Relaxed surfaces of Mn2AlCr3Se8 (R-3m)

Miller indices refer to the conventional cell with roughly a = 7.6 Å, c = 18.5 Å. A slab's termination, or an adsorbate's site, needn't be the most stable one. Unless it was free, the lattice is the bulk crystal's, which may come from another functional.

A (01-12) slab (4 Al, 12 Cr, 8 Mn and 32 Se atoms, net moment 76 μB), relaxed in r2SCAN with the first 26 atoms held:
56
Lattice="7.558 0 0 0 15.058 0 0 0 24.9479" pbc="T T F"
Se 3.779 3.882 11.016
Se 3.779 7.328 11.021
Se 3.779 11.411 11.016
Se 3.779 14.857 11.021
Cr 1.889 5.603 11.133
Cr 5.668 5.603 11.133
Cr 1.889 13.132 11.133
Cr 5.668 13.132 11.133
Se 0 3.878 11.244
Se 0 7.324 11.249
Se 0 11.407 11.244
Se 0 14.853 11.249
Mn 3.779 1.842 12.474
Mn 3.779 9.371 12.474
Se 1.726 5.591 13.686
Se 5.832 5.591 13.686
Se 1.726 13.12 13.686
Se 5.832 13.12 13.686
Cr 0 3.706 13.8
Al 0 7.471 13.8
Cr 0 11.235 13.8
Al 0 15 13.8
Se 1.726 1.822 13.914
Se 5.832 1.822 13.914
Se 1.726 9.351 13.914
Se 5.832 9.351 13.914
Se 2.058 1.742 8.152
Se 5.5 1.742 8.152
Se 2.054 9.264 8.2
Se 5.504 9.264 8.2
Mn 0 7.017 8.378
Se 2.074 5.598 8.533
Se 5.484 5.598 8.533
Se 2.028 13.098 8.514
Se 5.53 13.098 8.514
Cr 3.779 7.485 8.6
Al 3.779 11.357 8.639
Cr 3.779 14.916 8.58
Al 3.779 3.293 8.691
Mn 0 1.799 9.636
Mn 0 9.576 9.651
Mn 3.779 13.116 15.218
Mn 3.779 5.586 15.403
Mn 0 5.624 15.924
Se 0 0.073 16.335
Cr 1.94 1.727 16.327
Cr 5.618 1.727 16.327
Cr 1.938 9.471 16.334
Cr 5.62 9.471 16.334
Se 0 11.128 16.343
Se 3.779 0.106 16.638
Se 0 3.361 16.558
Se 0 7.851 16.639
Se 3.779 3.454 16.688
Se 3.779 7.734 16.654
Se 3.779 11.085 16.659

A (0001) slab (4 Al, 12 Cr, 8 Mn and 32 Se atoms, net moment 72 μB), relaxed in r2SCAN:
56
Lattice="7.558 0 0 0 13.0908 0 0 0 26.551" pbc="T T F"
Al 0 0.05 7.487
Se 3.779 4.699 8.562
Se 2.017 7.586 8.659
Se 5.541 7.586 8.659
Se 1.829 1.053 8.776
Se 5.729 1.053 8.776
Se 0 4.367 8.791
Se 3.779 10.938 8.843
Se 0 11.037 8.753
Mn 3.779 2.507 9.524
Mn 0 8.61 9.563
Cr 1.887 5.499 10.068
Cr 5.671 5.499 10.068
Cr 3.779 8.735 10.103
Cr 0 2.234 10.159
Cr 1.917 11.986 10.194
Cr 5.641 11.986 10.194
Se 3.779 6.557 11.439
Se 0 0.015 11.507
Se 1.782 3.371 11.617
Se 5.776 3.371 11.617
Se 0 6.41 11.636
Se 2.018 9.88 11.668
Se 5.54 9.88 11.668
Se 3.779 12.879 11.724
Mn 3.779 2.156 12.615
Mn 0 8.724 12.679
Al 0 4.417 13.257
Al 3.779 10.856 13.294
Mn 0 0.026 13.936
Mn 3.779 6.549 13.872
Se 0 2.393 14.827
Se 1.761 5.392 14.883
Se 5.797 5.392 14.883
Se 3.779 8.862 14.915
Se 1.997 11.901 14.934
Se 5.561 11.901 14.934
Se 3.779 2.166 15.044
Se 0 8.716 15.112
Cr 1.862 3.286 16.357
Cr 5.696 3.286 16.357
Cr 0 6.538 16.448
Cr 3.779 13.039 16.392
Cr 1.892 9.774 16.483
Cr 5.666 9.774 16.483
Mn 3.779 6.663 16.988
Mn 0 12.765 17.027
Se 0 4.335 17.708
Se 1.95 1.129 17.775
Se 5.608 1.129 17.775
Se 3.779 4.235 17.798
Se 3.779 10.906 17.76
Se 1.762 7.686 17.892
Se 5.796 7.686 17.892
Se 0 10.573 17.989
Al 3.779 2.132 19.064

A (01-12) slab (2 Al, 6 Cr, 4 Mn and 16 Se atoms, net moment 37.8 μB), relaxed in r2SCAN with the first 14 atoms held:
28
Lattice="7.529 0 0 0 7.558 0 0 0 23.7231" pbc="T T F"
Se 5.673 2.053 9.809
Se 5.673 5.505 9.809
Cr 0.029 3.779 9.923
Al 3.794 3.779 9.923
Se 1.914 2.053 10.037
Se 1.914 5.505 10.037
Mn 5.694 0 11.249
Se 0.201 3.779 12.479
Se 3.646 3.779 12.474
Cr 1.926 1.889 12.59
Cr 1.926 5.668 12.59
Se 0.205 0 12.707
Se 3.651 0 12.702
Mn 5.686 3.779 13.932
Se 4.019 0 7.085
Se 7.313 0 7.085
Cr 5.663 1.904 7.401
Se 3.951 3.779 7.394
Se 7.379 3.779 7.398
Cr 5.663 5.654 7.401
Mn 1.903 0 8.376
Al 7.203 0 15.026
Cr 3.752 0 15.165
Mn 3.047 3.779 15.165
Se 1.841 1.651 15.284
Se 1.841 5.907 15.284
Se 5.555 1.761 15.542
Se 5.555 5.797 15.542

A (01-15) slab (4 Al, 12 Cr, 8 Mn and 32 Se atoms, net moment 76 μB), relaxed in r2SCAN with the first 22 atoms held:
56
Lattice="7.558 0 0 3.779 12.516 0 0 0 27.1146" pbc="T T F"
Cr 1.889 2.765 11.253
Cr 5.668 2.765 11.253
Al 7.558 9.023 11.253
Mn 3.779 6.739 11.642
Se 7.558 4.373 11.887
Se 3.779 4.272 12.092
Se 5.832 10.675 12.157
Se 9.284 10.675 12.157
Cr 7.558 12.429 12.857
Se 2.053 1.666 13.557
Se 5.505 1.666 13.557
Se 7.558 8.069 13.623
Se 3.779 7.968 13.827
Mn 7.558 5.602 14.072
Al 3.779 3.318 14.462
Cr 5.668 9.576 14.462
Cr 9.447 9.576 14.462
Mn 7.558 1.034 14.851
Se 7.558 11.184 15.096
Se 3.779 11.083 15.3
Se 2.053 4.97 15.366
Se 5.505 4.97 15.366
Se 1.342 0.883 6.813
Se 3.842 7.2 7.014
Se 7.635 6.925 7.412
Mn 3.979 5.01 8.002
Cr 5.748 8.411 8.174
Cr 9.514 8.46 8.155
Al 7.933 2.252 8.351
Se 3.931 10.154 8.565
Mn 6.086 12.152 8.723
Se 5.976 3.751 8.818
Se 7.572 10.042 8.878
Se 1.893 4.024 9.001
Cr 7.607 5.647 9.623
Se 5.85 7.304 10.379
Se 9.287 7.378 10.393
Se 7.574 1.181 10.504
Se 3.71 1.109 10.555
Mn 3.758 11.131 10.819
Cr 3.798 6.693 16.114
Se 3.767 2.312 16.832
Se 5.459 8.511 16.82
Se 9.646 8.453 16.78
Se 7.612 2.307 16.983
Mn 7.35 12.313 17.421
Mn 7.542 7.366 17.54
Cr 1.94 3.953 17.59
Al 3.696 10.376 17.605
Cr 5.663 3.841 17.742
Se 3.788 5.456 18.335
Se 7.636 5.243 18.663
Se 9.365 11.435 18.726
Se 5.281 11.75 18.801
Cr 7.073 0.844 18.881
Se 5.846 2.557 19.85

A (10-11) slab (4 Al, 12 Cr, 8 Mn and 32 Se atoms, net moment 76 μB), relaxed in r2SCAN:
56
Lattice="7.529 0 0 -0.0581 13.0739 0 0 0 26.6142" pbc="T T F"
Cr 5.543 7.612 7.575
Se 1.765 3.047 8.569
Se 3.516 13.034 8.623
Se 7.4 6.54 8.699
Se 5.553 9.737 8.732
Se 0.004 13.067 8.716
Se 5.583 3.24 8.789
Se 3.712 6.551 8.754
Se 1.799 9.769 8.846
Mn 1.777 5.168 9.722
Mn 5.504 12.14 9.717
Al 3.678 2.102 9.898
Cr 7.471 2.107 10.084
Cr 1.779 11.963 10.139
Cr 5.572 5.382 10.151
Al -0.014 8.746 10.173
Cr 3.663 8.724 10.205
Se 1.874 1.092 11.424
Se 5.619 7.613 11.466
Se 5.588 1.174 11.631
Se 3.794 4.252 11.622
Se 7.383 4.264 11.607
Se 1.827 7.769 11.728
Se 0.055 10.818 11.726
Se 3.583 10.83 11.678
Mn 1.848 5.446 12.714
Mn 5.589 11.978 12.754
Cr 5.585 3.224 13.266
Cr 1.827 9.816 13.348
Mn 1.824 1.062 13.86
Mn 5.564 7.595 13.901
Se 3.83 2.211 14.936
Se 7.358 2.223 14.888
Se 5.586 5.272 14.886
Se 0.03 8.776 15.007
Se 3.619 8.788 14.993
Se 1.824 11.866 14.983
Se 1.794 5.427 15.148
Se 5.539 11.948 15.19
Cr 3.75 4.316 16.409
Al 7.427 4.295 16.442
Cr 5.634 1.077 16.475
Cr 1.841 7.659 16.463
Cr 7.471 10.934 16.53
Al 3.735 10.938 16.716
Mn 1.909 0.9 16.897
Mn 5.635 7.872 16.892
Se 5.614 3.271 17.768
Se 1.83 9.8 17.826
Se 1.86 3.304 17.882
Se 0.012 6.5 17.915
Se 3.701 6.489 17.86
Se 7.351 13.047 17.899
Se 3.897 0.006 17.991
Se 5.648 9.993 18.045
Cr 1.87 5.429 19.04

A (02-21) slab (8 Al, 24 Cr, 16 Mn and 64 Se atoms, net moment 152 μB), relaxed in r2SCAN:
112
Lattice="13.0238 0 0 4.386 14.4656 0 0 0 27.1687" pbc="T T F"
Se 11.731 2.3 7.655
Se 15.059 13.27 7.651
Se 6.202 6.017 7.787
Se 12.864 6.082 7.821
Se 13.891 9.507 7.815
Se 8.358 13.259 7.776
Se 5.326 2.362 8.118
Se 7.51 9.541 8.112
Al 12.401 0.189 8.237
Cr 9.748 0.99 8.745
Mn 8.298 5.432 8.821
Mn 10.45 12.576 8.787
Cr 3.382 1.019 8.884
Cr 4.419 4.614 8.904
Cr 12.248 8.135 8.855
Cr 5.504 8.174 8.9
Cr 6.638 11.734 8.881
Mn 12.984 4.041 9.079
Mn 15.138 11.126 9.074
Se 3.373 6.877 9.209
Se 5.647 14.08 9.477
Se 8.685 3.121 9.627
Se 2.348 3.25 9.576
Se 9.954 7.066 9.623
Se 10.919 10.302 9.617
Se 4.54 10.456 9.571
Se 12.054 14.28 9.621
Al 6.506 1.984 10.288
Al 8.741 9.188 10.267
Se 5.364 4.126 11.141
Se 6.58 8.051 11.127
Se 10.711 0.701 11.176
Se 4.372 0.836 11.166
Se 12.937 7.925 11.214
Se 7.58 11.333 11.151
Se 11.872 4.304 11.343
Se 14.06 11.526 11.334
Mn 2.341 7.187 11.413
Mn 4.408 14.46 11.69
Cr 13.068 13.795 11.948
Cr 3.253 2.977 12.002
Cr 9.787 2.968 11.955
Cr 10.897 6.578 11.967
Cr 5.454 10.178 11.993
Cr 11.986 10.177 11.959
Mn 6.493 5.933 12.444
Mn 8.693 13.156 12.447
Se 7.702 1.616 12.564
Se 9.895 8.845 12.567
Se 8.874 5.218 12.784
Se 11.066 12.429 12.779
Se 1.182 1.816 12.91
Se 2.186 5.117 12.877
Se 3.371 8.995 12.866
Se 4.368 12.294 12.899
Al 13.034 3.996 13.591
Al 15.207 11.135 13.578
Se 10.848 2.836 14.27
Se 11.845 6.136 14.302
Se 13.031 10.013 14.291
Se 14.035 13.314 14.258
Se 4.151 2.701 14.39
Se 6.343 9.913 14.384
Se 5.322 6.286 14.601
Se 7.515 13.515 14.604
Mn 6.524 1.975 14.721
Mn 8.724 9.197 14.725
Cr 2.149 1.336 15.221
Cr 3.231 4.953 15.209
Cr 9.763 4.953 15.176
Cr 4.32 8.553 15.202
Cr 5.429 12.162 15.213
Cr 11.963 12.153 15.167
Mn 10.809 0.671 15.478
Se 1.156 3.604 15.834
Mn 12.875 7.944 15.756
Se 3.344 10.827 15.826
Se 7.637 3.797 16.018
Se 8.637 7.08 16.042
Se 2.28 7.206 15.955
Se 9.853 11.004 16.028
Se 10.844 14.295 16.003
Se 4.506 14.43 15.993
Al 6.476 5.943 16.902
Al 8.711 13.146 16.881
Se 3.163 0.85 17.548
Se 5.263 8.065 17.546
Se 6.532 12.009 17.541
Se 10.677 4.675 17.598
Se 4.298 4.829 17.551
Se 12.868 11.88 17.593
Se 9.57 1.05 17.691
Se 11.844 8.254 17.96
Mn 13.103 4.005 18.095
Mn 15.257 11.089 18.09
Cr 8.579 3.396 18.288
Cr 2.969 6.995 18.314
Cr 9.713 6.956 18.269
Mn 6.918 9.699 18.348
Cr 10.798 10.516 18.265
Cr 11.835 14.112 18.285
Mn 4.767 2.554 18.382
Cr 5.469 14.14 18.424
Al 11.453 0.476 18.932
Se 7.707 5.589 19.057
Se 9.891 12.769 19.051
Se 15.377 9.048 19.348
Se 6.859 1.871 19.393
Se 14.35 5.624 19.354
Se 9.015 9.114 19.382
Se 13.182 1.861 19.518
Se 16.509 12.83 19.514

A (11-23) slab (8 Al, 24 Cr, 16 Mn and 64 Se atoms, net moment 152 μB), relaxed in r2SCAN:
112
Lattice="13.0741 0 0 4.3023 14.4303 0 0 0 27.1505" pbc="T T F"
Se 2.76 6.977 7.575
Se 4.091 10.227 7.742
Se 9.449 6.985 7.762
Se 4.991 14.123 7.844
Se 11.629 14.18 7.752
Se 1.896 3.158 7.878
Cr 4.932 7.961 7.896
Se 8.538 3.268 8.114
Se 10.789 10.53 8.109
Cr 13.334 1.78 8.843
Mn 11.546 6.268 8.777
Mn 13.734 13.551 8.764
Cr 7.698 5.492 8.901
Cr 15.246 9.081 8.85
Cr 9.842 12.772 8.877
Al 6.646 1.837 8.978
Mn 3.11 4.922 9.013
Al 8.968 9.128 8.987
Mn 5.309 12.035 9.04
Se 4.485 0.629 9.166
Se 5.57 4.213 9.531
Se 6.802 7.835 9.485
Se 7.771 11.375 9.52
Se 11.014 0.794 9.636
Se 11.99 3.981 9.594
Se 14.14 11.26 9.627
Se 13.091 7.99 9.674
Cr 9.793 2.909 10.327
Cr 11.954 10.164 10.357
Se 8.629 5.045 11.135
Se 10.774 12.303 11.117
Se 0.964 1.612 11.195
Se 7.654 1.769 11.203
Se 3.056 8.836 11.168
Se 9.853 9.004 11.243
Se 2.058 5.241 11.321
Se 4.226 12.444 11.322
Mn 3.411 0.911 11.378
Mn 5.452 8.159 11.572
Al 13.09 3.882 11.93
Al 15.239 11.129 11.949
Cr 11.998 0.281 11.959
Cr 6.474 3.917 11.972
Cr 14.116 7.489 11.976
Cr 8.646 11.154 11.97
Mn 9.773 6.824 12.459
Mn 11.918 14.061 12.476
Se 11.008 2.56 12.561
Se 13.165 9.795 12.589
Se 12.135 6.097 12.792
Se 14.296 13.346 12.794
Se 4.41 2.722 12.859
Se 5.382 6.031 12.881
Se 6.574 9.973 12.875
Se 7.561 13.276 12.857
Cr 3.214 4.864 13.574
Cr 5.391 12.121 13.576
Se 14.118 3.709 14.293
Se 15.105 7.012 14.276
Se 16.297 10.954 14.27
Se 17.268 14.263 14.292
Se 7.383 3.639 14.356
Se 9.544 10.888 14.359
Se 8.514 7.19 14.562
Se 10.671 14.425 14.59
Mn 9.76 2.924 14.674
Mn 11.906 10.161 14.691
Cr 5.379 2.274 15.192
Cr 13.033 5.831 15.181
Al 6.44 5.856 15.201
Cr 7.563 9.496 15.174
Al 8.588 13.103 15.22
Cr 15.204 13.068 15.179
Mn 3.152 8.826 15.579
Mn 0.891 1.643 15.773
Se 4.378 4.541 15.828
Se 6.547 11.744 15.83
Se 9.723 0.785 15.948
Se 11.826 7.981 15.907
Se 3.338 0.943 15.956
Se 10.905 4.682 16.033
Se 5.548 8.149 15.983
Se 13.049 11.94 16.015
Cr 9.725 6.821 16.794
Cr 11.886 14.076 16.823
Se 6.362 1.761 17.514
Se 7.538 5.725 17.523
Se 8.587 8.995 17.477
Se 13.907 5.61 17.63
Se 16.108 12.772 17.619
Se 9.688 13.004 17.556
Se 14.877 9.15 17.666
Se 12.892 1.926 17.984
Mn 3.295 4.949 18.111
Mn 5.495 12.063 18.137
Al 10.73 0.718 18.173
Al 12.711 7.857 18.163
Cr 13.981 11.493 18.249
Cr 4.043 0.774 18.308
Cr 11.836 4.212 18.274
Cr 6.433 7.904 18.301
Mn 7.944 3.434 18.386
Mn 10.133 10.717 18.374
Se 10.89 6.455 19.041
Se 13.14 13.717 19.037
Se 3.613 2.861 19.306
Cr 3.672 9.024 19.255
Se 6.708 13.827 19.273
Se 10.049 2.805 19.399
Se 4.513 6.757 19.409
Se 12.23 10 19.388
Se 5.845 10.008 19.575
